Relaxed structures from a DFT study of the etch step *WOF3 + *F → WOF4(g) (the W is an adatom, and takes F from the terrace) on W(110) with 0.9 F per nm² on its terrace

They can include metastable forms and reference structures, such as a clean host or a free molecule. Learned potentials proposed many of the starting structures, and made any amorphous part.

A slab (F4OW65), relaxed in r2SCAN+rVV10 with the first 32 atoms held:
70
Lattice="10.9511 0 0 -3.6504 10.3248 0 0 0 22.5" pbc="T T F"
W 0.913 1.291 6
W 3.65 1.291 6
W 6.388 1.291 6
W 9.126 1.291 6
W 0 3.872 6
W 2.738 3.872 6
W 5.475 3.872 6
W 8.213 3.872 6
W -0.913 6.453 6
W 1.825 6.453 6
W 4.563 6.453 6
W 7.301 6.453 6
W -1.825 9.034 6
W 0.913 9.034 6
W 3.65 9.034 6
W 6.388 9.034 6
W 0 0 8.235
W 2.738 0 8.235
W 5.476 0 8.235
W 8.213 0 8.235
W -0.913 2.581 8.235
W 1.825 2.581 8.235
W 4.563 2.581 8.235
W 7.301 2.581 8.235
W -1.825 5.162 8.235
W 0.913 5.162 8.235
W 3.65 5.162 8.235
W 6.388 5.162 8.235
W -2.738 7.744 8.235
W 0 7.744 8.235
W 2.738 7.744 8.235
W 5.475 7.744 8.235
W -0.024 3.843 10.427
W 0.921 1.282 10.478
W 3.654 1.29 10.469
W 6.393 1.296 10.476
W 9.119 1.291 10.482
W 2.731 3.868 10.48
W 5.456 3.892 10.494
W 8.201 3.876 10.474
W -0.909 6.448 10.478
W 1.837 6.453 10.478
W 4.559 6.456 10.493
W 7.292 6.454 10.472
W -1.804 9.02 10.476
W 0.917 9.025 10.477
W 3.666 9.049 10.472
W 6.392 9.038 10.491
W 0.065 0.029 12.614
W 5.469 0.029 12.614
W -0.908 2.596 12.606
W 1.831 2.576 12.628
W 4.563 2.59 12.636
W 7.31 2.569 12.639
W 0.89 5.133 12.599
W 6.383 5.188 12.642
W 9.105 5.16 12.628
W -2.721 7.746 12.626
W 2.731 7.791 12.618
W -0.885 10.323 12.633
W 8.196 0.024 12.682
W 5.536 7.754 12.668
W -0.031 7.747 12.781
W 3.658 5.118 12.877
F 5.098 9.093 14.285
F 2.719 7.82 14.702
O 3.36 5.338 14.842
W 1.68 6.089 14.795
F 0.261 7.567 14.935
F 0.699 5.034 15.958

A slab (F4OW65), relaxed in r2SCAN+rVV10 with the first 32 atoms held:
70
Lattice="10.9511 0 0 -3.6504 10.3248 0 0 0 22.5" pbc="T T F"
W 0.913 1.291 6
W 3.65 1.291 6
W 6.388 1.291 6
W 9.126 1.291 6
W 0 3.872 6
W 2.738 3.872 6
W 5.475 3.872 6
W 8.213 3.872 6
W -0.913 6.453 6
W 1.825 6.453 6
W 4.563 6.453 6
W 7.301 6.453 6
W -1.825 9.034 6
W 0.913 9.034 6
W 3.65 9.034 6
W 6.388 9.034 6
W 0 0 8.235
W 2.738 0 8.235
W 5.476 0 8.235
W 8.213 0 8.235
W -0.913 2.581 8.235
W 1.825 2.581 8.235
W 4.563 2.581 8.235
W 7.301 2.581 8.235
W -1.825 5.162 8.235
W 0.913 5.162 8.235
W 3.65 5.162 8.235
W 6.388 5.162 8.235
W -2.738 7.744 8.235
W 0 7.744 8.235
W 2.738 7.744 8.235
W 5.475 7.744 8.235
W 3.679 9.068 10.443
W 0.916 1.281 10.476
W 3.657 1.291 10.47
W 6.391 1.295 10.477
W 9.124 1.3 10.484
W -0.011 3.859 10.455
W 2.729 3.873 10.486
W 5.453 3.886 10.495
W 8.201 3.875 10.473
W 1.823 6.432 10.482
W -0.899 6.45 10.487
W 4.567 6.451 10.485
W 7.294 6.457 10.47
W -1.805 9.018 10.475
W 0.918 9.033 10.471
W 6.391 9.034 10.49
W 0.058 0.023 12.611
W 5.476 0 12.63
W 1.835 2.562 12.614
W 4.565 2.574 12.642
W 7.301 2.561 12.64
W 10.023 2.57 12.61
W 6.372 5.189 12.637
W 9.086 5.156 12.612
W -2.723 7.745 12.628
W 2.715 7.736 12.562
W -0.885 10.314 12.63
W 8.181 0.004 12.681
W 0.858 5.086 12.666
W 5.523 7.756 12.675
W -0.015 7.775 12.781
W 3.683 5.152 12.881
F 5.104 9.102 14.292
F 0.839 5.169 14.745
O 3.406 5.404 14.846
W 2.132 6.729 14.793
F 0.265 7.565 14.936
F 2.831 8.04 15.893

A slab (F4OW65), relaxed in r2SCAN+rVV10 with the first 32 atoms held:
70
Lattice="10.9511 0 0 -3.6504 10.3248 0 0 0 22.5" pbc="T T F"
W 0.913 1.291 6
W 3.65 1.291 6
W 6.388 1.291 6
W 9.126 1.291 6
W 0 3.872 6
W 2.738 3.872 6
W 5.475 3.872 6
W 8.213 3.872 6
W -0.913 6.453 6
W 1.825 6.453 6
W 4.563 6.453 6
W 7.301 6.453 6
W -1.825 9.034 6
W 0.913 9.034 6
W 3.65 9.034 6
W 6.388 9.034 6
W 0 0 8.235
W 2.738 0 8.235
W 5.476 0 8.235
W 8.213 0 8.235
W -0.913 2.581 8.235
W 1.825 2.581 8.235
W 4.563 2.581 8.235
W 7.301 2.581 8.235
W -1.825 5.162 8.235
W 0.913 5.162 8.235
W 3.65 5.162 8.235
W 6.388 5.162 8.235
W -2.738 7.744 8.235
W 0 7.744 8.235
W 2.738 7.744 8.235
W 5.475 7.744 8.235
W 3.67 9.066 10.428
W 0.905 1.284 10.477
W 3.649 1.289 10.47
W 6.38 1.299 10.476
W 9.133 1.291 10.483
W -0.02 3.86 10.472
W 2.731 3.874 10.472
W 5.449 3.888 10.48
W 8.21 3.87 10.489
W 1.83 6.44 10.479
W -0.904 6.454 10.498
W 4.562 6.458 10.476
W 7.313 6.451 10.471
W -1.81 9.018 10.49
W 0.92 9.034 10.483
W 6.402 9.029 10.476
W 5.468 0.003 12.638
W 10.944 0.013 12.638
W 7.235 2.549 12.612
W 1.83 2.561 12.606
W 4.54 2.574 12.635
W 0.905 5.125 12.62
W 6.373 5.157 12.625
W -2.724 7.716 12.642
W 5.498 7.746 12.619
W 2.755 7.775 12.599
W -0.909 10.314 12.637
W 4.557 10.311 12.604
W -0.894 2.559 12.685
W 9.064 5.15 12.674
W -0.009 7.78 12.784
W 3.686 5.158 12.878
F 9.485 3.801 14.29
F 0.844 5.163 14.703
O 3.405 5.389 14.844
W 2.132 6.718 14.798
F 0.26 7.549 14.934
F 2.804 8 15.952

A slab (F4OW65), relaxed in r2SCAN+rVV10 with the first 32 atoms held:
70
Lattice="10.9511 0 0 -3.6504 10.3248 0 0 0 22.5" pbc="T T F"
W 0.913 1.291 6
W 3.65 1.291 6
W 6.388 1.291 6
W 9.126 1.291 6
W 0 3.872 6
W 2.738 3.872 6
W 5.475 3.872 6
W 8.213 3.872 6
W -0.913 6.453 6
W 1.825 6.453 6
W 4.563 6.453 6
W 7.301 6.453 6
W -1.825 9.034 6
W 0.913 9.034 6
W 3.65 9.034 6
W 6.388 9.034 6
W 0 0 8.235
W 2.738 0 8.235
W 5.476 0 8.235
W 8.213 0 8.235
W -0.913 2.581 8.235
W 1.825 2.581 8.235
W 4.563 2.581 8.235
W 7.301 2.581 8.235
W -1.825 5.162 8.235
W 0.913 5.162 8.235
W 3.65 5.162 8.235
W 6.388 5.162 8.235
W -2.738 7.744 8.235
W 0 7.744 8.235
W 2.738 7.744 8.235
W 5.475 7.744 8.235
W -0.019 3.849 10.45
W 0.92 1.276 10.47
W 3.652 1.289 10.469
W 6.381 1.305 10.469
W 9.125 1.29 10.484
W 2.72 3.875 10.482
W 5.448 3.891 10.488
W 8.197 3.874 10.47
W -0.897 6.439 10.482
W 1.829 6.451 10.493
W 4.553 6.469 10.482
W 7.302 6.452 10.469
W -1.798 9.015 10.485
W 0.932 9.024 10.482
W 6.404 9.033 10.471
W 3.666 9.059 10.451
W 8.229 0.021 12.603
W 5.47 0.055 12.614
W 1.827 2.525 12.61
W 4.556 2.583 12.637
W 7.289 2.592 12.635
W 10.023 2.557 12.6
W 6.383 5.169 12.637
W 9.071 5.151 12.613
W -2.722 7.739 12.629
W 5.527 7.76 12.611
W -3.636 10.314 12.636
W -0.902 10.311 12.629
W 0.847 5.075 12.676
W 2.797 7.832 12.679
W 3.647 5.162 12.82
W 0.029 7.724 12.785
O 3.421 5.322 14.823
W 1.937 6.363 14.774
F 0.177 7.623 14.831
F 0.617 4.886 14.851
F 2.878 8.106 14.854
F 1.681 6.531 16.653

A slab (F4OW65), relaxed in r2SCAN+rVV10 with the first 32 atoms held:
70
Lattice="10.9511 0 0 -3.6504 10.3248 0 0 0 22.5" pbc="T T F"
W 0.913 1.291 6
W 3.65 1.291 6
W 6.388 1.291 6
W 9.126 1.291 6
W 0 3.872 6
W 2.738 3.872 6
W 5.475 3.872 6
W 8.213 3.872 6
W -0.913 6.453 6
W 1.825 6.453 6
W 4.563 6.453 6
W 7.301 6.453 6
W -1.825 9.034 6
W 0.913 9.034 6
W 3.65 9.034 6
W 6.388 9.034 6
W 0 0 8.235
W 2.738 0 8.235
W 5.476 0 8.235
W 8.213 0 8.235
W -0.913 2.581 8.235
W 1.825 2.581 8.235
W 4.563 2.581 8.235
W 7.301 2.581 8.235
W -1.825 5.162 8.235
W 0.913 5.162 8.235
W 3.65 5.162 8.235
W 6.388 5.162 8.235
W -2.738 7.744 8.235
W 0 7.744 8.235
W 2.738 7.744 8.235
W 5.475 7.744 8.235
W 4.594 6.479 10.434
W 0.905 1.278 10.465
W 3.644 1.3 10.492
W 6.37 1.302 10.488
W 9.115 1.289 10.471
W 0.014 3.864 10.49
W 2.733 3.866 10.489
W 5.475 3.88 10.496
W 8.214 3.877 10.483
W -0.891 6.435 10.492
W 7.322 6.448 10.466
W 1.821 6.45 10.472
W -1.819 9.025 10.478
W 0.912 9.034 10.474
W 3.642 9.039 10.471
W 6.395 9.04 10.483
W 5.468 0.008 12.637
W 7.343 2.525 12.628
W 10.008 2.563 12.626
W 9.118 5.14 12.637
W 3.622 5.251 12.584
W 0.011 7.728 12.636
W 8.214 7.712 12.637
W 2.741 7.755 12.628
W 5.478 7.754 12.595
W -0.906 10.28 12.622
W 4.553 10.314 12.646
W 7.297 10.295 12.613
W 1.757 2.518 12.678
W 6.394 5.149 12.702
W 4.556 2.545 12.802
W 0.925 5.148 12.801
O 4.956 4.463 13.981
W 2.99 4.025 14.742
F 1.752 2.474 14.83
F 4.203 2.454 15.023
F 1.206 4.968 14.951
F 3.482 5.363 15.961

A slab (F4OW65), relaxed in r2SCAN+rVV10 with the first 32 atoms held:
70
Lattice="10.9511 0 0 -3.6504 10.3248 0 0 0 22.5" pbc="T T F"
W 0.913 1.291 6
W 3.65 1.291 6
W 6.388 1.291 6
W 9.126 1.291 6
W 0 3.872 6
W 2.738 3.872 6
W 5.475 3.872 6
W 8.213 3.872 6
W -0.913 6.453 6
W 1.825 6.453 6
W 4.563 6.453 6
W 7.301 6.453 6
W -1.825 9.034 6
W 0.913 9.034 6
W 3.65 9.034 6
W 6.388 9.034 6
W 0 0 8.235
W 2.738 0 8.235
W 5.476 0 8.235
W 8.213 0 8.235
W -0.913 2.581 8.235
W 1.825 2.581 8.235
W 4.563 2.581 8.235
W 7.301 2.581 8.235
W -1.825 5.162 8.235
W 0.913 5.162 8.235
W 3.65 5.162 8.235
W 6.388 5.162 8.235
W -2.738 7.744 8.235
W 0 7.744 8.235
W 2.738 7.744 8.235
W 5.475 7.744 8.235
W 2.722 3.849 10.449
W 0.912 1.291 10.482
W 3.656 1.278 10.473
W 6.387 1.294 10.472
W 9.119 1.303 10.469
W -0.013 3.875 10.471
W 5.458 3.883 10.486
W 8.192 3.888 10.48
W 1.843 6.443 10.484
W -0.914 6.457 10.473
W 4.564 6.453 10.483
W 7.288 6.467 10.487
W -1.81 9.031 10.474
W 0.936 9.02 10.485
W 3.67 9.027 10.484
W 6.406 9.056 10.46
W 0.016 0.027 12.598
W 5.485 0.002 12.631
W 8.214 0.054 12.623
W 4.563 2.533 12.622
W 1.808 2.556 12.605
W 7.293 2.598 12.63
W 10.018 2.592 12.637
W 0.877 5.148 12.612
W 9.11 5.165 12.628
W 0.018 7.74 12.63
W -2.684 7.75 12.627
W -0.899 10.315 12.638
W 3.582 5.089 12.693
W 5.517 7.832 12.691
W 6.386 5.172 12.757
W 2.79 7.73 12.767
O 3.697 4.973 14.726
F 6.149 7.885 14.74
W 4.524 6.578 14.816
F 6.21 5.37 14.857
F 2.836 7.641 14.946
F 4.669 7.074 16.636
